Relaxed surfaces of AlPt8 (I4/mmm)

Miller indices refer to the conventional cell with roughly a = 8.3 Å, c = 3.9 Å. A slab's termination, or an adsorbate's site, needn't be the most stable one. Unless it was free, the lattice is the bulk crystal's, which may come from another functional.

A (301) slab with H added as an adsorbate (4 Al, 1 H and 32 Pt atoms), relaxed in RPBE with the first 18 atoms held:
37
Lattice="8.4171 0 0 4.1977 7.2956 0 0 0 21.1592" pbc="T T F"
Pt 5.587 1.622 5.847
Pt 4.192 4.034 5.847
Pt 8.422 1.592 5.887
Pt 6.999 4.048 5.926
Pt 9.834 4.045 5.927
Pt 5.58 6.506 5.887
Pt 8.41 6.507 5.927
Pt 11.247 6.504 5.92
Al 2.823 1.633 5.997
Al 0.001 0.001 8.13
Pt 2.761 0.015 8.134
Pt 1.39 2.386 8.134
Pt 4.196 2.427 8.134
Pt 7.035 2.401 8.223
Pt 5.589 4.9 8.223
Pt 11.225 4.908 8.221
Pt 9.852 7.282 8.221
Pt 8.427 4.874 8.278
Pt 1.393 0.805 10.393
Pt 4.225 0.781 10.453
Pt 7.002 0.773 10.453
Pt 5.615 3.247 10.533
Pt 2.784 3.272 10.453
Pt 8.423 3.286 10.52
Pt 4.162 5.684 10.453
Pt 7.049 5.662 10.52
Al 9.815 5.676 10.531
Pt 8.414 1.633 12.746
Al 7.006 4.052 12.664
Pt 5.611 6.479 12.746
Pt 2.779 1.607 12.782
Pt 9.793 4.092 12.771
Pt 8.431 6.448 12.771
Pt 11.188 6.47 12.751
Pt 5.667 1.624 12.851
Pt 4.234 4.102 12.851
H 4.213 2.436 13.66

A (301) slab with H added as an adsorbate (4 Al, 1 H and 32 Pt atoms), relaxed in RPBE with the first 18 atoms held:
37
Lattice="8.4171 0 0 4.1977 7.2956 0 0 0 21.1592" pbc="T T F"
Pt 5.587 1.622 5.847
Pt 4.192 4.034 5.847
Pt 8.422 1.592 5.887
Pt 6.999 4.048 5.926
Pt 9.834 4.045 5.927
Pt 5.58 6.506 5.887
Pt 8.41 6.507 5.927
Pt 11.247 6.504 5.92
Al 2.823 1.633 5.997
Al 0.001 0.001 8.13
Pt 2.761 0.015 8.134
Pt 1.39 2.386 8.134
Pt 4.196 2.427 8.134
Pt 7.035 2.401 8.223
Pt 5.589 4.9 8.223
Pt 11.225 4.908 8.221
Pt 9.852 7.282 8.221
Pt 8.427 4.874 8.278
Pt 1.384 0.814 10.393
Pt 4.216 0.797 10.445
Pt 6.994 0.79 10.448
Pt 2.781 3.294 10.458
Pt 5.593 3.279 10.531
Pt 8.41 3.297 10.516
Pt 4.154 5.709 10.463
Pt 7.043 5.675 10.527
Al 9.806 5.692 10.529
Pt 2.79 1.659 12.747
Pt 8.385 1.672 12.745
Al 6.984 4.074 12.661
Pt 5.595 6.512 12.747
Pt 11.168 6.518 12.741
Pt 5.609 1.688 12.808
Pt 9.775 4.128 12.755
Pt 8.414 6.507 12.769
Pt 4.21 4.108 12.924
H 4.172 4.17 14.48

A (301) slab with H added as an adsorbate (4 Al, 1 H and 32 Pt atoms), relaxed in RPBE with the first 18 atoms held:
37
Lattice="8.4171 0 0 4.1977 7.2956 0 0 0 21.1592" pbc="T T F"
Pt 5.587 1.622 5.847
Pt 4.192 4.034 5.847
Pt 8.422 1.592 5.887
Pt 6.999 4.048 5.926
Pt 9.834 4.045 5.927
Pt 5.58 6.506 5.887
Pt 8.41 6.507 5.927
Pt 11.247 6.504 5.92
Al 2.823 1.633 5.997
Al 0.001 0.001 8.13
Pt 2.761 0.015 8.134
Pt 1.39 2.386 8.134
Pt 4.196 2.427 8.134
Pt 7.035 2.401 8.223
Pt 5.589 4.9 8.223
Pt 11.225 4.908 8.221
Pt 9.852 7.282 8.221
Pt 8.427 4.874 8.278
Pt 1.397 0.808 10.39
Pt 7.013 0.768 10.447
Pt 4.163 5.696 10.447
Pt 4.234 0.778 10.453
Pt 2.786 3.282 10.453
Pt 5.627 3.254 10.514
Pt 8.437 3.296 10.526
Pt 7.064 5.669 10.526
Al 9.82 5.679 10.571
Pt 2.837 1.641 12.745
Pt 8.42 1.639 12.734
Al 7.015 4.057 12.662
Pt 5.62 6.481 12.734
Pt 5.655 1.676 12.809
Pt 4.273 4.065 12.809
Pt 9.822 4.066 12.831
Pt 8.423 6.486 12.831
Pt 11.23 6.495 12.8
H 9.803 5.67 13.767

A (301) slab with OH added as an adsorbate (4 Al, 1 H, 1 O and 32 Pt atoms), relaxed in RPBE with the first 18 atoms held:
38
Lattice="8.4171 0 0 4.1977 7.2956 0 0 0 21.1592" pbc="T T F"
Pt 5.587 1.622 5.847
Pt 4.192 4.034 5.847
Pt 8.422 1.592 5.887
Pt 6.999 4.048 5.926
Pt 9.834 4.045 5.927
Pt 5.58 6.506 5.887
Pt 8.41 6.507 5.927
Pt 11.247 6.504 5.92
Al 2.823 1.633 5.997
Al 0.001 0.001 8.13
Pt 2.761 0.015 8.134
Pt 1.39 2.386 8.134
Pt 4.196 2.427 8.134
Pt 7.035 2.401 8.223
Pt 5.589 4.9 8.223
Pt 11.225 4.908 8.221
Pt 9.852 7.282 8.221
Pt 8.427 4.874 8.278
Pt 1.4 0.81 10.374
Pt 4.228 0.785 10.428
Pt 7.017 0.778 10.427
Pt 2.79 3.273 10.425
Pt 4.173 5.695 10.427
Pt 8.415 3.303 10.547
Al 9.817 5.68 10.519
Pt 5.646 3.265 10.553
Pt 7.059 5.644 10.55
Pt 2.826 1.638 12.73
Pt 8.419 1.639 12.71
Pt 9.847 4.106 12.726
Pt 5.614 6.489 12.706
Pt 8.466 6.491 12.729
Pt 11.212 6.487 12.718
Pt 5.636 1.645 12.789
Pt 4.234 4.066 12.786
Al 6.953 4.031 13.119
O 7.118 4.253 14.852
H 7.674 3.668 15.389

A (301) slab (4 Al and 32 Pt atoms), relaxed in RPBE with the first 18 atoms held:
36
Lattice="8.4171 0 0 4.1977 7.2956 0 0 0 21.1592" pbc="T T F"
Pt 5.587 1.622 5.847
Pt 4.192 4.034 5.847
Pt 8.422 1.592 5.887
Pt 6.999 4.048 5.926
Pt 9.834 4.045 5.927
Pt 5.58 6.506 5.887
Pt 8.41 6.507 5.927
Pt 11.247 6.504 5.92
Al 2.823 1.633 5.997
Al 0.001 0.001 8.13
Pt 2.761 0.015 8.134
Pt 1.39 2.386 8.134
Pt 4.196 2.427 8.134
Pt 7.035 2.401 8.223
Pt 5.589 4.9 8.223
Pt 11.225 4.908 8.221
Pt 9.852 7.282 8.221
Pt 8.427 4.874 8.278
Pt 1.394 0.806 10.392
Pt 4.229 0.781 10.446
Pt 7.012 0.772 10.443
Pt 2.786 3.275 10.446
Pt 4.166 5.693 10.443
Pt 5.622 3.251 10.528
Pt 8.428 3.292 10.524
Pt 7.057 5.663 10.524
Al 9.819 5.679 10.538
Pt 2.82 1.631 12.745
Pt 8.408 1.642 12.738
Al 6.998 4.047 12.673
Pt 5.616 6.468 12.738
Pt 11.196 6.475 12.738
Pt 5.632 1.647 12.817
Pt 4.236 4.06 12.817
Pt 9.815 4.091 12.77
Pt 8.441 6.467 12.77
